Relaxed structures: amorphous Bi61Pb39 oxide

A learned potential made each cell by melting and quenching, and DFT then relaxed it at 0 K.

A cell of the glass, with its volume free (Bi26O56Pb17), relaxed in r2SCAN+rVV10:
99
Lattice="12.4998 0 0 0 12.4998 0 0 0 12.4998" pbc="T T T"
Pb 4.978 6.198 0.007
O 2.645 10.367 0.241
Pb 12.002 10.726 0.178
O 2.639 2.594 0.635
Bi 11.024 3.768 0.572
Pb 8.731 0.519 0.753
O 11.086 0.559 0.752
O 0.477 8.379 0.818
O 9.459 5.12 0.859
O 12.353 5.585 0.992
Bi 4.597 10.1 0.984
O 10.274 9.634 1.142
Bi 11.123 7.504 1.443
O 4.978 3.694 1.491
Pb 2.068 5.737 1.614
Pb 7.311 4.043 1.926
O 3.931 8.447 2.113
O 8.316 2.037 2.324
O 0.472 11.45 2.258
Bi 3.541 2.673 2.589
Bi 1.58 9.189 2.553
Bi 11.841 0.606 2.717
O 4.202 10.994 2.963
O 2.244 4.217 3.22
O 1.524 7.109 3.214
Pb 9.888 9.894 3.392
O 10.227 12.067 3.51
O 11.916 8.864 3.591
O 5.597 1.097 3.667
Bi 7.691 0.919 4.117
Bi 4.864 9.182 4.207
Pb 5.351 5.814 4.332
Bi 4.091 12.468 4.594
Pb 12.491 6.75 4.721
Pb 9.271 4.319 4.9
O 2.895 9.308 4.964
O 7.565 2.756 5.135
O 4.449 3.967 5.231
Pb 0.474 10.421 5.491
O 5.332 11.002 5.503
O 7.169 5.469 5.561
O 10.278 2.382 5.719
Bi 2.315 4 5.83
O 4.759 7.413 5.789
O 2.022 6.045 5.969
O 8.873 8.086 6.11
O 0.611 8.32 6.202
Bi 12.184 1.612 6.437
O 7.771 0.254 6.613
O 4.834 0.95 6.563
Pb 5.835 3.044 6.683
Bi 2.836 7.929 6.721
O 9.533 5.253 7.01
O 11.131 10.153 7.005
O 0.206 3.536 7.153
Bi 7.906 6.586 7.196
Pb 8.907 9.996 7.228
Bi 8.945 1.817 7.478
O 1.506 11.047 7.517
Bi 6.001 11.958 7.498
Bi 11.36 7.852 7.832
O 10.811 0.801 7.852
O 3.081 3.842 7.903
O 1.12 1.295 8.282
Bi 2.782 12.439 8.701
Pb 10.684 4.282 8.809
Bi 12.198 10.983 8.824
O 9.509 8.612 8.936
O 4.043 7.422 8.992
Pb 4.828 5.315 9.116
O 11.872 6.101 9.11
Bi 1.484 3.221 9.166
O 5.639 0.803 9.305
O 0.043 8.915 9.282
O 8.732 1.058 9.631
O 4.128 10.403 9.722
Bi 5.578 8.584 9.808
O 8.812 4.879 9.972
O 1.633 11.479 10.277
O 2.732 1.83 10.364
Pb 10.765 0.958 10.488
Bi 7.673 2.785 10.63
O 6.279 6.638 10.611
O 10.423 11.16 10.72
Bi 2.509 9.442 10.755
Pb 9.26 9.362 11.049
Bi 5.935 12.19 11.035
O 3.802 4.884 11.056
Bi 0.042 6.379 11.14
O 11.658 4.395 11.164
Bi 8.352 6.053 11.604
O 10.771 7.428 11.746
O 4.511 8.524 11.656
Bi 4.289 2.743 11.765
O 9.367 2.41 11.942
O 6.768 1.377 12.027
O 4.24 0.255 12.137
O 7 4.441 12.215
Pb 1.989 0.344 12.252

A cell of the glass, with its volume free (Bi26O56Pb17), relaxed in r2SCAN+rVV10:
99
Lattice="12.2971 0 0 0 12.2971 0 0 0 12.2971" pbc="T T T"
O 12.07 1.901 0.024
Pb 11.093 9.536 0.025
Bi 3.38 0.294 0.05
O 5.667 2.366 0.096
O 2.269 7.35 0.139
Bi 3.969 3.684 0.333
Bi 6.884 9.779 0.335
O 7.668 4.701 0.39
O 8.957 8.951 0.392
O 0.742 4.356 0.485
O 1.455 11.694 0.62
O 4.845 6.309 0.908
O 7.718 11.712 1.134
Bi 0.529 6.353 1.217
O 2.928 1.99 1.414
Bi 3.519 7.825 1.835
Pb 0.796 2.523 1.877
Pb 9.634 3.178 1.929
O 11.067 10.66 2.003
Pb 5.824 1.528 2.214
Pb 6.596 5.55 2.165
O 9.325 6.58 2.183
O 6.8 8.791 2.175
O 5.029 3.805 2.365
O 2.315 6.015 2.476
O 1.244 8.958 2.549
Bi 0.696 11.036 2.663
O 10.725 1.346 2.78
O 7.843 2.185 2.786
Bi 9.02 8.573 2.757
Pb 9.241 11.906 3.083
O 12.048 5.83 3.406
Bi 3.294 4.503 3.896
O 9.778 3.661 4.12
Bi 10.167 5.881 4.373
O 4.515 6.138 4.378
Pb 0.694 7.639 4.465
O 10.778 8.155 4.493
Pb 6.023 9.393 4.526
O 7.913 7.921 4.585
O 11.737 11.962 4.827
Bi 11.235 1.781 4.881
Bi 7.815 2.791 4.993
O 7.901 10.541 5.177
O 6.337 1.027 5.317
O 9.225 1.254 5.475
O 2.029 5.372 5.519
Pb 6.789 6.033 5.514
Bi 4.253 0.852 5.813
O 4.438 3.088 5.877
Pb 9.319 8.841 6.189
O 5.84 7.948 6.287
O 11.228 5.49 6.374
Pb 3.677 6.902 6.39
O 5.248 11.222 6.524
Bi 7.304 11.802 6.724
Bi 0.748 4.53 6.956
Pb 12.028 11.448 6.972
O 8.205 3.678 7.202
O 11.554 1.277 7.302
O 8.348 6.769 7.257
O 5.178 5.621 7.394
O 2.564 11.172 7.585
Pb 1.825 9.071 7.772
Bi 5.076 3.571 7.867
O 4.215 1.108 7.987
Bi 9.359 5.124 8.135
O 7.429 9.909 8.066
O 1.25 6.167 8.2
Bi 9.606 1.335 8.308
O 9.995 11.436 8.251
Pb 6.594 7.79 8.388
O 3.033 3.725 8.462
Bi 4.315 11.19 8.72
Bi 2.225 1.853 9.118
Bi 11.586 7.423 9.157
O 3.434 8.971 9.374
O 0.547 9.059 9.715
Bi 8.764 10.46 9.722
O 0.744 3.519 9.791
O 8.006 0.175 9.978
O 8.174 5.378 9.975
O 10.572 1.844 10.12
Pb 2.02 5.382 10.145
O 9.798 8.089 10.169
O 2.889 11.612 10.43
Pb 12.186 0.231 10.845
O 5.275 4.731 10.784
O 12.114 6.174 10.77
O 3.118 2.011 11.025
Bi 7.062 3.658 10.985
Bi 11.485 3.666 11.201
Bi 4.952 6.974 11.175
Bi 2.351 9.474 11.212
O 10.341 11.444 11.445
O 6.953 7.609 11.547
Bi 8.9 6.734 11.711
Pb 8.788 0.775 11.969
O 4.363 9.046 12.282

A cell of the glass, with its volume free (Bi26O55Pb16), relaxed in r2SCAN+rVV10:
97
Lattice="12.679 0 0 0 12.679 0 0 0 12.679" pbc="T T T"
O 2.452 4.904 0.018
Bi 5.797 7.439 0.421
O 3.715 10.547 0.4
O 3.775 7.85 0.549
Bi 12.443 9.197 0.474
O 1.09 2.372 0.721
Pb 2.013 12.179 0.653
O 6.441 9.352 1.179
O 5.963 12.458 1.516
Pb 2.279 6.571 1.574
Pb 11.432 5.087 1.727
Pb 11.336 0.696 1.852
Bi 8.549 10.305 1.913
O 0.036 11.51 1.866
O 5.449 6.432 2.303
Bi 5.185 4.215 2.417
O 9.62 8.569 2.399
Pb 1.727 2.701 2.804
O 9.532 5.085 2.844
O 12.203 6.841 2.801
O 10.009 11.733 2.797
Pb 3.524 9.786 3.019
O 12.458 3.834 3.241
O 4.767 2.131 3.382
Bi 8.522 3.228 3.415
Bi 5.492 0.183 3.498
O 0.278 1.081 3.484
Pb 8.295 6.961 3.459
O 1.367 9.308 3.537
O 2.695 11.86 3.478
O 7.711 10.658 3.84
O 10.226 1.515 3.889
O 6.691 4.301 3.865
Bi 11.518 8.414 3.943
Bi 0.68 11.44 3.887
O 3.914 4.712 4.02
O 7.432 0.965 4.154
Bi 9.064 12.364 4.605
Pb 1.216 5.645 4.818
Bi 4.613 6.922 4.753
Bi 11.867 2.429 4.993
O 9.814 7.527 5.091
O 4.106 9.331 5.299
O 9.064 3.806 5.387
O 6.61 7.883 5.527
Pb 4.843 3.407 5.626
O 12.45 7.334 5.682
Pb 6.283 10.038 5.75
O 2.77 6.935 6.064
Bi 2.443 0.938 6.327
O 2.546 3.034 6.293
O 5.298 5.609 6.347
Pb 2.038 8.996 6.256
O 0.345 0.874 6.357
O 12.587 4.589 6.406
Bi 10.899 6.037 6.504
O 10.497 2 7.065
Bi 7.234 6.484 7.07
Bi 8.601 2.862 7.194
Bi 9.9 9.414 7.214
O 8.645 11.164 7.207
Bi 11.211 0.137 7.832
O 8.377 8.286 8.02
Bi 0.84 3.63 8.141
O 8.945 4.627 8.229
Pb 4.194 10.728 8.276
O 2.698 0.716 8.397
Bi 3.664 6.605 8.408
O 11.041 7.085 8.45
O 3.154 8.708 8.36
O 1.655 5.5 8.682
O 6.032 7.103 8.709
O 6.294 10.125 8.707
O 11.024 10.191 8.917
Bi 7.687 11.979 8.92
O 12.425 0.949 9.323
O 9.641 0.187 9.358
O 11.748 4.07 9.485
Pb 12.445 8.547 9.545
Bi 1.582 12.166 9.74
Pb 10.159 5.502 9.887
Bi 7.111 8.596 9.924
O 3.537 11.205 10.299
O 8.274 10.653 10.458
O 1.427 3.466 10.617
O 3.191 6.725 10.557
Pb 10.393 11.151 10.926
Pb 12.077 2.335 11.036
Bi 1.353 5.745 10.96
O 1.656 0.804 11.325
O 5.333 8.992 11.278
O 11.254 8.862 11.392
Bi 3.077 9.061 11.434
Bi 2.682 2.73 12.111
O 1.013 10.521 12.052
Bi 5.677 11.007 12.569
O 1.124 7.638 12.658

A cell of the glass, with its volume free (Bi26O56Pb17), relaxed in r2SCAN+rVV10:
99
Lattice="12.4399 0 0 0 12.4399 0 0 0 12.4399" pbc="T T T"
O 8.413 2.689 0.285
Bi 10.903 9.38 0.259
Pb 0.607 6.369 0.437
Bi 7.958 7.02 0.396
Bi 2.661 11.135 0.352
O 12.292 11.251 0.469
O 10.536 0.884 0.642
Pb 10.663 3.15 0.594
O 9.165 10.457 0.636
O 6.741 5.023 0.836
Pb 4.35 4.227 0.953
O 1.33 4.388 1.019
Bi 4.34 7.602 1.048
O 3.856 0.234 1.204
Pb 8.52 0.019 1.277
O 0.795 1.774 1.354
O 5.774 2.314 1.637
O 3.679 9.499 1.649
O 9.472 7.112 1.918
Bi 7.417 3.514 2.113
Bi 11.817 0.34 2.255
O 0.262 7.208 2.548
O 3.263 3.089 2.71
O 3.293 6.724 2.697
O 6.028 7.937 2.726
Bi 1.118 3.202 2.914
O 11.149 2.378 2.99
Pb 4.362 1.242 3.11
Pb 6.034 10.066 3.18
O 9.646 12.13 3.243
Pb 10.843 6.151 3.298
Bi 1.965 8.203 3.392
Pb 9.821 9.5 3.361
O 5.681 4.537 3.473
Pb 6.986 6.49 4.11
O 1.486 1.28 4.172
O 7.952 9.825 4.381
Bi 3.981 4.791 4.667
O 10.515 7.655 4.998
O 8.709 1.927 5.136
Pb 10.659 2.897 5.074
O 10.876 10.541 5.123
O 1.861 7.131 5.249
O 5.307 9.708 5.331
Bi 9.377 12.188 5.348
Bi 0.69 12.176 5.386
O 5.252 6.193 5.699
O 11.279 0.849 5.792
O 2.504 9.973 5.836
Bi 12.202 8.958 5.873
Bi 4.091 11.459 5.894
O 4.354 3.041 6.022
Bi 6.665 2.567 6.053
O 6.225 0.487 6.21
O 7.701 7.362 6.369
Pb 7.22 9.534 6.556
Bi 0.736 5.564 6.677
Bi 3.405 8.121 6.686
Pb 2.238 2.53 6.8
Pb 9.705 6.422 6.82
O 2.096 0.325 6.879
O 12.104 7.268 7.368
O 2.56 5.826 7.68
Pb 6.269 6.214 7.748
O 12.008 10.075 7.676
O 5.593 8.331 7.932
O 4.749 11.245 7.902
O 6.934 2.299 8.11
Bi 6.491 0.173 8.365
O 12.342 4.607 8.483
O 2.46 8.632 8.603
O 9.376 7.395 8.833
O 2.636 2.135 8.983
Bi 11.339 2.878 9.014
Bi 0.341 9 9.289
Bi 2.952 12.221 9.437
O 4.968 0.976 9.605
Bi 4.359 3.216 9.626
O 9.69 3.98 9.625
Bi 2.382 6.364 9.895
O 4.463 6.691 9.91
Bi 4.929 8.776 9.898
Bi 8.769 9.143 9.899
O 1.15 10.738 10.183
Pb 10.602 6.067 10.303
O 2.807 4.431 10.611
O 6.903 8.359 10.643
O 10.957 10.098 10.659
Pb 7.713 3.861 10.931
O 12.05 2.795 11.007
Bi 12.092 12.085 10.977
O 4.053 11.267 11.191
O 1.737 0.476 11.304
O 9.528 8.053 11.539
O 4.341 2.553 11.67
O 8.938 5.498 11.72
Bi 1.675 2.688 11.824
Pb 5.486 0.664 12.077
O 2.49 7.318 12.271

A cell of the glass, with its volume free (Bi26O55Pb16), relaxed in r2SCAN+rVV10:
97
Lattice="12.3023 0 0 0 12.3023 0 0 0 12.3023" pbc="T T T"
O 9.747 6.08 0.124
O 1.756 8.77 0.131
O 0.934 1.114 0.205
O 7.361 1.646 0.197
Bi 12.02 8.106 0.201
O 4.135 7.191 0.337
O 10.417 2.36 0.899
Bi 11.612 4.795 1.129
O 6.898 6.261 1.081
Bi 2.5 2.627 1.19
O 3.361 10.644 1.304
Pb 5.943 4.232 1.517
O 8.593 8.717 1.674
Pb 9.778 10.639 1.689
Bi 1.05 11.569 1.712
O 8.173 3.939 1.776
Bi 3.359 8.573 1.826
O 7.018 11.463 1.802
O 5.536 8.767 1.899
Bi 8.484 1.891 1.968
Bi 8.693 6.59 2.072
O 0.913 3.572 2.211
O 2.471 0.814 2.293
O 12.093 6.997 2.25
Bi 4.984 0.203 2.535
O 11.576 9.788 2.82
O 11.935 0.421 3.029
O 3.598 3.279 2.975
Bi 6.899 9.809 3.197
O 6.48 1.789 3.375
O 6.135 4.719 3.689
Pb 11.526 2.53 3.796
Pb 2.165 4.951 3.774
O 5.092 10.827 3.848
O 1.601 11.125 3.779
O 9.418 11.19 3.836
Bi 11.347 7.777 4.065
Bi 5.312 6.686 4.328
O 7.502 6.918 4.288
Bi 2.039 0.837 4.569
O 4.148 0.792 4.648
Bi 11.519 11.165 4.594
Bi 5.372 3.014 4.849
O 0.015 5.98 4.844
O 1.134 3.469 5.188
Pb 8.555 5.07 5.191
Bi 8.264 0.383 5.279
Pb 2.515 9.599 5.342
O 0.347 8.873 5.389
O 11.401 1.125 5.592
O 4.114 5.356 5.654
O 7.266 10.929 5.723
O 5.613 7.824 6.147
O 7.116 3.763 6.183
O 1.955 11.644 6.236
Pb 5.1 11.618 6.194
Bi 7.825 8.446 6.346
O 6.414 1.189 6.423
Bi 11.984 4.863 6.559
Pb 2.831 6.717 6.942
Pb 2.638 3 7.03
O 8.517 6.416 6.992
O 9.104 0.448 7.274
O 9.896 9.317 7.372
Bi 11.22 1.466 7.65
O 1.579 4.857 7.644
O 11.672 6.591 7.8
Pb 12.098 8.797 7.82
O 2.792 9.574 7.786
O 1.122 1.578 7.954
Bi 7.213 2.386 7.974
Pb 6.233 5.905 8.118
Bi 1.798 11.736 8.333
O 11.506 11.807 8.349
O 7.111 8.274 8.393
O 5.278 3.065 8.483
Bi 4.815 9.174 8.527
O 3.807 0.249 8.645
O 4.252 7.109 8.712
Pb 9.414 11.01 8.673
Pb 9.204 7.258 9.144
O 6.528 0.901 9.758
O 10.201 4.982 9.776
Bi 12.25 5.657 9.933
Bi 4.56 1.671 9.993
O 7.463 5.927 10.198
O 11.92 7.771 10.297
O 4.185 9.215 10.628
Pb 2.826 7.32 10.866
Bi 8.692 4.622 11.263
Pb 3.085 10.977 11.418
Bi 11.521 1.779 11.545
O 12.238 3.723 11.587
Bi 6.935 12.078 11.667
O 4.875 0.061 11.805
O 0.465 6.125 12.203
Pb 6.248 8.027 12.161

A cell of the glass, with its volume free (Bi26O56Pb17), relaxed in r2SCAN+rVV10:
99
Lattice="12.4126 0 0 0 12.4126 0 0 0 12.4126" pbc="T T T"
O 5.853 3.464 0.062
O 8.681 9.816 0.333
Bi 4.549 8.161 0.412
Pb 11.574 2.247 0.511
O 0.444 0.429 0.73
Bi 1.26 5.745 0.751
O 3.154 11.566 0.771
Bi 6.582 5.214 0.944
O 2.925 3.941 1.112
Pb 10.246 11.243 1.083
Bi 6.914 10.474 1.154
Bi 2.384 1.101 1.294
O 6.28 8.336 1.628
O 7.894 2.406 1.656
Pb 5.718 1.787 1.836
O 11.351 7.764 1.911
Bi 1.972 10.126 1.985
O 12.323 4.415 2.059
Pb 10.419 5.655 2.064
O 4.231 6.465 2.222
O 8.772 11.927 2.549
O 3.815 9.313 2.61
O 11.364 1.745 2.692
Bi 3.304 4.578 3.132
O 5.086 3.483 3.238
O 1.835 11.835 3.311
Bi 8.817 1.42 3.44
O 1.942 2.574 3.672
Bi 4.888 7.811 3.719
O 0.978 8.96 3.768
O 6.677 1.23 3.889
Pb 12.068 11.948 3.873
Bi 12.328 3.11 3.981
Bi 11.369 8.393 4.074
O 11.075 6.326 4.232
Pb 3.385 0.943 4.459
O 4.978 5.488 5.069
Bi 6.608 11.805 5.132
O 12.176 1.261 5.274
O 3.342 7.601 5.31
O 8.596 0.069 5.367
Bi 5.89 3.55 5.422
Bi 1.785 9.341 5.836
O 0.131 10.969 6.008
O 4.035 2.809 6.089
O 0.02 8.066 6.142
O 9.522 4.444 6.164
Pb 11.588 5.499 6.336
Pb 9.698 10.82 6.326
O 2.564 0.371 6.361
O 5.874 0.719 6.61
Pb 2.192 4.002 6.68
Bi 4.612 6.698 6.882
O 7.462 10.651 6.946
Bi 0.33 0.362 7.161
Bi 8.307 5.944 7.219
O 6.193 4.714 7.434
Bi 9.609 2.593 7.585
O 10.493 12.388 7.645
O 4.554 9.258 7.722
O 11.587 3.133 7.867
O 3.114 5.625 7.878
O 10.271 6.595 7.948
Bi 3.747 1.116 7.983
Pb 11.731 8.616 8.247
O 1.634 9.046 8.169
Bi 7.163 0.509 8.347
O 2.142 2.587 8.396
Pb 6.589 9.537 8.621
O 8.622 4.303 8.707
O 2.592 11.868 8.947
O 7.328 6.594 9.223
Bi 3.236 9.866 9.237
O 5.746 11.563 9.192
O 6.179 2.147 9.255
O 0.084 6.766 9.355
Bi 6.591 4.326 9.506
O 9.313 1.716 9.708
Pb 0.389 2.91 9.785
Pb 10.279 12.182 9.943
O 12.258 0.747 9.965
Bi 10.739 5.699 10.025
Pb 2.194 6.782 9.973
O 9.95 7.547 10.661
Bi 7.789 7.464 11.13
Pb 1.291 11.934 11.074
O 1.734 4.969 11.231
Pb 4.985 12.131 11.302
Pb 3.626 3.548 11.375
O 2.437 1.533 11.554
Bi 8.145 1.936 11.864
O 8.19 5.514 11.941
O 5.582 6.468 11.901
O 5.633 9.939 11.857
O 7.052 0.131 12.086
O 1.334 7.883 12.084
O 11.62 6.069 12.249
Bi 11.638 8.248 12.226
O 9.906 0.784 12.389
